Relaxed structures: Fm-3m RbH(110) on Fd-3m MgAl2O4(100)

4 cells of RbH(110) on 3 of MgAl2O4(100), with [1-10] along [001]; the film is strained by +1.4% and −4.4% in the plane and +1.7% along its normal. The learned potential PET-MAD placed the film on the substrate, for up to three pairs of terminations. DFT then relaxed up to 6 Å on each side of the interface, with the rest of the substrate held and the rest of the film rigid, and the same atoms of each slab alone.

The interface (54 Al, 36 H, 27 Mg, 108 O and 36 Rb atoms), relaxed in r2SCAN+rVV10:
261
Lattice="5.7005 5.7005 0 -11.401 5.7005 0 0 0 50.4" pbc="T T F"
O -4.416 3.203 6.731
O 1.285 3.203 6.731
O -4.416 8.903 6.731
O -7.313 4.568 7.28
O -1.613 4.568 7.28
O 4.088 4.568 7.28
Al -5.741 3.941 7.365
Al -0.041 3.941 7.365
Al -5.741 9.642 7.365
Mg -2.949 3.095 7.902
Mg 2.751 3.095 7.902
Mg -2.949 8.796 7.902
O -0.086 1.124 8.975
Al -7.218 5.614 9.014
Al -1.517 5.614 9.014
Al 4.183 5.614 9.014
O -5.787 6.825 8.975
O -0.086 6.825 8.975
O -5.607 4.374 9.106
O 0.094 4.374 9.106
O -8.616 6.973 9.081
O -2.915 6.973 9.081
O 2.785 6.973 9.081
O -5.607 10.075 9.106
Al -10.054 5.754 9.339
Al -4.354 5.754 9.339
Al 1.347 5.754 9.339
O -8.686 4.439 9.351
O -2.986 4.439 9.351
O 2.714 4.439 9.351
Mg 0.008 2.702 10.145
Mg -5.692 8.403 10.145
Mg 0.008 8.403 10.145
O -7.315 5.713 11.024
O -1.615 5.712 11.024
O 4.086 5.713 11.024
O -9.841 5.779 11.143
O -4.141 5.779 11.143
O 1.56 5.779 11.143
Al -2.831 1.448 11.168
Al -8.566 4.283 11.188
Al -2.866 4.282 11.188
Al 2.835 4.282 11.188
Al -8.531 7.149 11.168
Al -2.831 7.149 11.168
O -4.128 2.844 11.291
O -1.576 2.849 11.268
O 1.572 2.844 11.291
O -7.276 8.55 11.268
O -4.128 8.545 11.291
O -1.575 8.55 11.268
Mg -5.762 5.698 12.191
Mg -0.061 5.698 12.191
Mg 5.639 5.698 12.191
O -2.85 1.578 13.082
O -2.85 4.122 13.082
O 2.85 4.122 13.082
O -8.551 7.279 13.082
O -2.85 7.279 13.082
O -2.85 9.823 13.082
Al -4.275 2.85 13.19
Al -1.425 2.85 13.19
Al 1.425 2.85 13.19
Al -7.126 8.551 13.19
Al -4.275 8.551 13.19
Al -1.425 8.551 13.19
O 0 1.578 13.299
O -5.7 4.122 13.299
O 0 4.122 13.299
O -5.7 7.279 13.299
O 0 7.279 13.299
O -5.7 9.823 13.299
Mg -8.551 5.7 14.198
Mg -2.85 5.7 14.198
Mg 2.85 5.7 14.198
O -4.429 2.85 15.097
O -1.272 2.85 15.097
O 1.272 2.85 15.097
O -6.972 8.551 15.097
O -4.429 8.551 15.097
O -1.272 8.551 15.097
Al 0 1.425 15.206
Al -5.701 4.275 15.206
Al 0 4.275 15.206
Al -5.7 7.126 15.206
Al 0 7.126 15.206
Al -5.7 9.976 15.206
O -10.129 5.7 15.314
O -6.972 5.7 15.314
O -4.429 5.7 15.314
O -1.272 5.7 15.314
O 1.272 5.7 15.314
O 4.429 5.7 15.314
Mg -2.85 2.85 16.213
Mg 2.85 2.85 16.213
Mg -2.85 8.551 16.213
O 0 1.272 17.113
O -5.7 4.429 17.113
O 0 4.429 17.113
O -5.7 6.972 17.113
O 0 6.972 17.113
O -5.7 10.129 17.113
Al -9.976 5.7 17.221
Al -7.126 5.7 17.221
Al -4.275 5.7 17.221
Al -1.425 5.7 17.221
Al 1.425 5.7 17.221
Al 4.275 5.7 17.221
O -8.551 4.429 17.329
O -2.85 4.429 17.329
O 2.85 4.429 17.329
O -8.551 6.972 17.329
O -2.85 6.972 17.329
O 2.85 6.972 17.329
Mg -5.7 2.85 18.229
Mg 0 2.85 18.229
Mg -5.7 8.551 18.229
O -9.823 5.7 19.128
O -7.279 5.7 19.128
O -4.122 5.7 19.128
O -1.578 5.7 19.128
O 1.578 5.7 19.128
O 4.122 5.7 19.128
Al -2.85 1.425 19.236
Al -8.551 4.275 19.236
Al -2.85 4.275 19.236
Al 2.85 4.275 19.236
Al -8.551 7.126 19.236
Al -2.85 7.126 19.236
O -4.122 2.85 19.345
O -1.578 2.85 19.345
O 1.578 2.85 19.345
O -7.279 8.551 19.345
O -4.122 8.551 19.345
O -1.578 8.551 19.345
Mg -0.001 5.643 20.243
Mg -5.698 5.674 20.206
Mg -5.696 11.365 20.276
O -2.855 7.23 21.138
O -8.534 7.288 21.145
O -2.852 9.808 21.138
O -2.852 1.601 21.156
Al -4.264 2.862 21.234
O -2.864 4.144 21.184
O 2.864 4.111 21.152
Al -1.463 8.522 21.234
O -0.043 1.596 21.329
Al -1.434 2.883 21.282
Al 1.416 2.854 21.278
O -5.703 4.102 21.329
O -5.717 7.249 21.314
O 0.014 7.285 21.269
Al -4.261 8.526 21.261
Al -7.125 8.556 21.25
O -0.013 4.111 21.424
O -5.689 9.761 21.402
Mg -8.468 5.698 22.237
Mg 2.979 5.697 22.237
Mg -2.792 5.701 22.402
Al -5.712 7.033 23.124
Al -0.003 7.069 23.065
O -4.394 8.407 23.141
O -1.33 8.495 23.137
Al -0.08 1.377 23.183
O -4.528 2.84 23.212
O 1.278 2.801 23.155
Al -5.819 4.232 23.17
O -1.316 2.808 23.285
O 4.547 5.607 23.331
O -6.894 5.666 23.335
O -10.078 5.794 23.261
O 1.381 5.781 23.338
O -1.129 5.725 23.413
O -6.912 8.459 23.355
Al -5.614 9.925 23.388
Al 0.009 4.241 23.455
O -4.477 5.615 23.551
Mg -8.624 8.395 24.426
Mg -3.006 2.707 24.464
Mg -3.014 8.591 24.626
H 0.05 1.261 25.059
Al 1.897 5.43 25.06
Al -10.016 5.952 25.056
O 0.547 4.321 25.237
O -4.763 9.983 25.209
H 3.152 4.34 25.381
Al -4.047 5.574 25.351
O -3.023 4.232 25.656
O -8.822 6.966 25.747
O 2.217 6.966 25.73
H -1.452 9.015 25.685
O -3.541 7.141 25.802
H -5.475 5.332 26.154
Rb -1.001 6.254 26.276
Rb -6.05 8.073 26.681
Rb -1.104 2.811 26.901
Rb -8.015 4.92 27.493
Rb -4.678 2.995 27.583
Rb 1.931 3.043 28.524
H -0.407 5.031 28.78
Rb -3.084 6.989 28.777
Rb 4.719 5.543 28.874
H -7.398 7.019 29.034
H -4.558 9.413 28.952
H -2.709 1.931 29.128
H -1.14 8.567 30.445
H 0.518 1.489 30.7
Rb 1.076 6.504 30.846
H 3.243 4.34 30.899
Rb -1.7 3.677 30.965
Rb -8.727 5.143 30.96
H -3.859 5.762 31.092
Rb -5.935 7.932 31.067
H -3.119 2.24 33.047
Rb 1.869 2.953 33.047
Rb -5.256 4.378 33.047
H -0.268 5.091 33.047
Rb 4.72 5.803 33.047
H -7.394 6.516 33.047
Rb -2.406 7.228 33.047
H -4.544 9.366 33.047
H 0.444 1.528 35.19
Rb -1.694 3.666 35.19
H 3.294 4.378 35.19
Rb -8.819 5.091 35.19
H -3.831 5.803 35.19
Rb 1.157 6.516 35.19
Rb -5.969 7.941 35.19
H -0.981 8.653 35.19
H -3.119 2.24 37.333
Rb 1.869 2.953 37.333
Rb -5.256 4.378 37.333
H -0.268 5.091 37.333
Rb 4.72 5.803 37.333
H -7.394 6.516 37.333
Rb -2.406 7.228 37.333
H -4.544 9.366 37.333
H 0.441 1.53 39.419
H 3.292 4.38 39.419
H -3.834 5.805 39.419
H -0.984 8.655 39.419
Rb -1.708 3.666 39.483
Rb -8.834 5.091 39.483
Rb 1.142 6.516 39.483
Rb -5.984 7.941 39.483
Rb 1.88 2.961 41.6
Rb -5.245 4.386 41.6
Rb 4.73 5.811 41.6
Rb -2.395 7.236 41.6
H -3.125 2.235 41.707
H -0.275 5.085 41.707
H -7.4 6.511 41.707
H -4.55 9.361 41.707
H 0.453 1.541 43.586
H 3.304 4.391 43.586
H -3.822 5.817 43.586
H -0.972 8.667 43.586
Rb -1.695 3.662 43.731
Rb -8.821 5.087 43.731
Rb 1.155 6.512 43.731
Rb -5.971 7.938 43.731

The strained slab of Fm-3m RbH(110) alone (36 H and 36 Rb atoms), relaxed in r2SCAN+rVV10:
72
Lattice="5.7005 5.7005 0 -11.401 5.7005 0 0 0 30.24" pbc="T T F"
Rb -1.714 3.614 6.599
Rb -8.815 5.019 6.598
Rb 1.175 6.42 6.603
Rb -5.974 7.88 6.598
H 0.439 1.482 6.725
H 3.31 4.312 6.733
H -3.846 5.762 6.736
H -0.967 8.581 6.728
H -3.125 2.167 8.61
H -0.274 5.018 8.615
H -7.403 6.444 8.61
H -4.541 9.301 8.615
Rb 1.877 2.89 8.711
Rb -5.256 4.312 8.71
Rb 4.731 5.74 8.709
Rb -2.4 7.165 8.714
Rb -1.681 3.591 10.826
Rb -8.81 5.025 10.827
Rb 1.148 6.461 10.829
Rb -5.967 7.882 10.821
H 0.437 1.466 10.883
H 3.295 4.309 10.879
H -3.835 5.731 10.882
H -0.98 8.586 10.889
H -3.118 2.176 12.957
Rb 1.87 2.889 12.957
Rb -5.255 4.314 12.957
H -0.268 5.026 12.957
Rb 4.72 5.739 12.957
H -7.393 6.452 12.957
Rb -2.405 7.164 12.957
H -4.543 9.302 12.957
H 0.445 1.463 15.1
Rb -1.693 3.601 15.1
H 3.295 4.314 15.1
Rb -8.818 5.026 15.1
H -3.83 5.739 15.1
Rb 1.158 6.451 15.1
Rb -5.968 7.877 15.1
H -0.98 8.589 15.1
H -3.118 2.176 17.243
Rb 1.87 2.889 17.243
Rb -5.255 4.314 17.243
H -0.268 5.026 17.243
Rb 4.72 5.739 17.243
H -7.393 6.452 17.243
Rb -2.405 7.164 17.243
H -4.543 9.302 17.243
H 0.442 1.465 19.33
H 3.293 4.315 19.33
H -3.833 5.741 19.33
H -0.983 8.591 19.33
Rb -1.707 3.601 19.394
Rb -8.833 5.026 19.394
Rb 1.143 6.452 19.394
Rb -5.983 7.877 19.394
Rb 1.881 2.897 21.51
Rb -5.245 4.322 21.51
Rb 4.731 5.747 21.51
Rb -2.394 7.172 21.51
H -3.124 2.171 21.618
H -0.274 5.021 21.618
H -7.399 6.446 21.618
H -4.549 9.296 21.618
H 0.454 1.477 23.497
H 3.304 4.327 23.497
H -3.821 5.752 23.497
H -0.971 8.602 23.497
Rb -1.694 3.598 23.642
Rb -8.82 5.023 23.642
Rb 1.156 6.448 23.642
Rb -5.97 7.873 23.642
